Relaxed structures from a DFT study of Pb on Si's site in SiC (P63mc)

They can include metastable forms and reference structures, such as a clean host or a free molecule. Learned potentials proposed many of the starting structures, and made any amorphous part.

A periodic cell (C48PbSi47, charge +2), relaxed in DD-RSH-CAM:
96
Lattice="0 0 10.0772 9.2335 5.3309 0 0 10.6619 0" pbc="T T T"
C 1.54 1.893 1.607
C 0.67 11.038 1.604
C 7.37 8.181 1.773
C 4.584 2.682 1.891
C 3.041 5.31 1.887
C 6.131 5.348 1.892
C 1.51 8.017 1.889
C 4.551 7.957 1.884
C 3.252 10.565 1.876
C 6.162 10.74 1.882
C 9.208 10.674 1.892
C 7.696 13.367 1.886
Si 4.571 4.431 2.544
Si 3.03 7.131 2.537
Si 6.043 7.124 2.528
Si 4.703 9.724 2.521
Si 1.691 9.787 2.51
Si 7.622 9.863 2.528
Si 3.144 12.304 2.51
Si 6.118 12.473 2.536
Si 9.221 12.486 2.544
Si 7.506 4.381 2.614
Si 1.499 4.65 2.618
Pb 8.967 7.269 2.734
C 3.071 1.773 4.401
C 1.527 4.447 4.434
C 4.607 4.449 4.426
C 7.687 4.453 4.433
C 3.066 7.111 4.421
C 6.155 7.116 4.426
C 1.541 9.783 4.4
C 4.641 9.761 4.404
C 7.687 9.77 4.426
C 6.148 12.45 4.421
C 9.224 12.446 4.425
C 9.215 7.119 4.789
Si 4.609 2.669 5.049
Si 1.533 8.004 5.049
Si 3.103 10.649 5.017
Si 1.576 2.677 5.106
Si 3.087 5.346 5.066
Si 6.136 5.351 5.067
Si 4.609 8.001 5.052
Si 0.01 10.626 5.104
Si 6.149 10.669 5.052
Si 9.206 10.672 5.067
Si 7.688 13.315 5.066
Si 7.636 8.03 5.177
C 4.613 2.674 6.93
C 3.076 5.334 6.943
C 6.155 5.335 6.942
C 1.531 7.997 6.93
C 4.606 7.993 6.929
C 3.11 10.645 6.876
C 6.154 10.675 6.928
C 9.231 10.662 6.942
C 7.692 13.33 6.942
C 1.563 2.69 6.953
C 7.653 8.022 7.018
C 9.227 15.962 6.951
Si 3.073 8.883 7.548
Si 1.577 11.53 7.457
Si 4.618 11.559 7.548
Si 3.091 3.563 7.581
Si 6.152 3.555 7.564
Si 1.538 6.225 7.564
Si 4.615 6.225 7.569
Si 7.693 6.221 7.575
Si 0.001 8.873 7.58
Si 6.11 8.913 7.581
Si 9.232 8.889 7.576
Si 7.691 11.552 7.569
C 1.617 11.508 9.263
C 3.073 8.873 9.44
C 6.104 8.917 9.445
C 4.628 11.565 9.44
C 0.001 3.544 9.475
C 3.07 3.553 9.478
C 6.151 3.556 9.461
C 1.537 6.226 9.46
C 4.617 6.212 9.465
C 7.707 6.228 9.473
C -0.001 8.895 9.475
C 7.704 11.557 9.464
Si 1.541 2.563 9.947
Si 0.091 10.711 9.943
Si 7.637 8.03 10.016
Si 3.115 10.642 10.045
Si 4.609 2.667 10.075
Si 0.007 5.329 10.066
Si 3.063 5.327 10.064
Si 6.162 5.329 10.067
Si 1.535 8.005 10.073
Si 4.593 7.991 10.072
Si 6.151 10.687 10.072
Si 7.692 13.344 10.064
